Relaxed structures from a DFT study of the aqueous cleavage of the Si-N bond of Si(NHSiH3)2F-NHSiH3 (a cluster model of silicon nitride) by H2PO4⁻; 3 further explicit waters

They can include metastable forms and fragments. Learned potentials proposed many of the starting structures.

The reactants' complex (1 F, 20 H, 3 N, 7 O, 1 P and 4 Si atoms, charge -1, singlet), relaxed in B3LYP-D4 in a continuum of water:
36
pbc="F F F"
F -2.235 -2.057 1.754
Si -1.241 -1.31 0.696
N 0.112 -0.933 1.647
Si 0.377 -1.039 3.351
N -2.019 0.121 0.125
Si -2.353 1.519 1.131
N -0.917 -2.331 -0.617
Si 0.203 -3.651 -0.65
O 1.184 -0.42 -2.894
P 1.262 0.654 -1.846
O 1.802 0.252 -0.495
O 2.103 1.858 -2.467
O -0.176 1.35 -1.652
O -1.278 -1.404 -3.444
O 2.004 2.202 1.348
O 2.437 3.866 -0.765
H 0.874 -0.531 1.086
H 0.394 -2.446 3.83
H 1.689 -0.417 3.647
H -0.683 -0.33 4.114
H -2.749 -0.049 -0.576
H -3.149 1.175 2.337
H -1.071 2.112 1.572
H -3.109 2.489 0.307
H -1.237 -2.014 -1.543
H 1.577 -3.243 -1.046
H -0.263 -4.672 -1.621
H 0.271 -4.246 0.706
H 1.91 1.447 0.707
H -0.794 0.858 -1.049
H -1.872 -0.644 -3.538
H -0.383 -1.005 -3.283
H 1.123 2.305 1.738
H 2.233 2.637 -1.845
H 1.72 4.514 -0.849
H 2.253 3.381 0.081

The products' complex (1 F, 20 H, 3 N, 7 O, 1 P and 4 Si atoms, charge -1, singlet), relaxed in B3LYP-D4 in a continuum of water:
36
pbc="F F F"
F 0.523 2.795 -1.019
Si 0.577 1.294 -0.4
N 2.155 0.891 0.066
Si 3.25 -0.163 -0.759
N 0.016 0.321 -1.676
Si -0.137 0.718 -3.355
N -3.19 -0.636 0.019
Si -3.546 0.625 -1.242
O -0.037 1.148 3.376
P -0.698 0.443 2.211
O -2.219 0.386 2.29
O -0.074 -0.92 1.89
O -0.41 1.38 0.892
O 2.685 1.12 3.097
O 2.367 -1.666 2.665
O -0.843 -2.186 -0.291
H 2.416 1.121 1.034
H 3.305 0.172 -2.203
H 2.876 -1.599 -0.645
H 4.596 0.009 -0.159
H -3.999 -1.24 0.208
H 1.121 1.295 -3.893
H -1.216 1.709 -3.603
H -0.458 -0.532 -4.084
H -2.397 -1.273 -0.237
H -3.264 0.013 -2.553
H -4.978 0.949 -1.086
H -2.687 1.783 -0.958
H 1.706 1.204 3.236
H -0.189 -0.654 -1.431
H 2.796 0.154 2.979
H -0.522 -1.797 0.576
H -2.883 -0.207 0.963
H 2.777 -2.111 1.909
H -0.875 -3.145 -0.166
H 1.456 -1.401 2.35

An intermediate (1 F, 20 H, 3 N, 7 O, 1 P and 4 Si atoms, charge -1, singlet), relaxed in B3LYP-D4 in a continuum of water:
36
pbc="F F F"
F 0.31 0.315 2.68
Si 0.242 0.427 0.935
N 1.134 -1.085 0.826
Si 1.547 -2.072 2.189
N 1.079 1.947 0.97
Si 1.39 3.039 -0.323
N -1.512 0.362 0.991
Si -2.457 0.415 2.44
O 0.169 0.602 -0.911
P 0.25 -0.137 -2.25
O 1.735 -0.075 -2.778
O 0.027 -1.686 -1.972
O -0.683 0.397 -3.285
O 3.413 -0.389 -0.768
O -3.284 -0.274 -2.623
O -2.226 -1.936 -0.675
H 0.97 -1.627 -0.023
H 0.398 -2.519 3.02
H 2.529 -1.404 3.078
H 2.191 -3.299 1.645
H 1.316 2.288 1.9
H 0.175 3.496 -1.048
H 2.012 4.248 0.287
H 2.345 2.53 -1.339
H -1.968 0.772 0.176
H -2.271 -0.805 3.264
H -2.211 1.597 3.31
H -3.885 0.471 2.024
H 2.432 -0.181 -2.052
H -0.846 -1.883 -1.489
H 3.803 0.464 -0.517
H 2.737 -0.579 -0.068
H -3.704 -0.717 -3.375
H -2.389 -0.006 -2.947
H -2.014 -1.283 0.033
H -2.754 -1.411 -1.324

An intermediate (1 F, 20 H, 3 N, 7 O, 1 P and 4 Si atoms, charge -1, singlet), relaxed in B3LYP-D4 in a continuum of water:
36
pbc="F F F"
F -1.146 -0.519 1.328
Si -0.658 -0.396 -0.343
N -0.604 -2.119 -0.427
Si -0.855 -3.212 0.89
N -2.028 0.598 -0.669
Si -3.26 1.052 0.457
N -0.061 -0.267 -2.251
Si 1.673 -0.625 -2.581
O 1.126 2.816 -0.526
P 1.351 1.773 0.531
O 0.438 2.196 1.776
O 2.773 1.543 0.974
O 0.794 0.358 0.069
O -0.249 2.567 -2.796
O 2.985 -0.461 2.768
O 0.397 0.151 3.502
H -0.407 -2.571 -1.317
H -0.629 -4.581 0.352
H 0.095 -3.001 2.012
H -2.23 -3.172 1.45
H -2.158 0.964 -1.609
H -3.988 -0.108 1.031
H -4.242 1.875 -0.299
H -2.761 1.873 1.589
H -0.676 -0.837 -2.843
H 2.126 -1.721 -1.704
H 2.441 0.613 -2.362
H 1.773 -1.043 -3.999
H 1.309 -0.181 3.312
H -0.173 -0.306 2.854
H 0.342 2.848 -3.509
H 2.968 0.252 2.072
H 3.045 -1.292 2.274
H -0.222 0.715 -2.558
H 0.271 2.704 -1.958
H 0.437 1.515 2.51

A reactant or product on its own (1 F, 10 H, 2 N, 4 O, 1 P and 3 Si atoms, singlet), relaxed in B3LYP-D4 in a continuum of water:
21
pbc="F F F"
O 0.335 -2.825 -2.107
P -0.01 -2.087 -0.886
O 1.193 -1.446 -0.079
O -0.798 -3.032 0.106
O -0.893 -0.821 -1.139
Si -1.207 0.621 -0.364
F -2.67 0.972 -0.939
N -1.358 0.463 1.31
Si -0.133 0.519 2.548
N -0.024 1.718 -0.845
Si 1.311 1.584 -1.956
H 1.894 -2.059 0.207
H -1.028 -2.658 0.976
H -2.282 0.166 1.636
H 1.079 1.137 1.969
H -0.622 1.328 3.691
H 0.198 -0.838 3.054
H -0.057 2.61 -0.342
H 1.085 0.406 -2.82
H 1.385 2.815 -2.781
H 2.602 1.428 -1.241
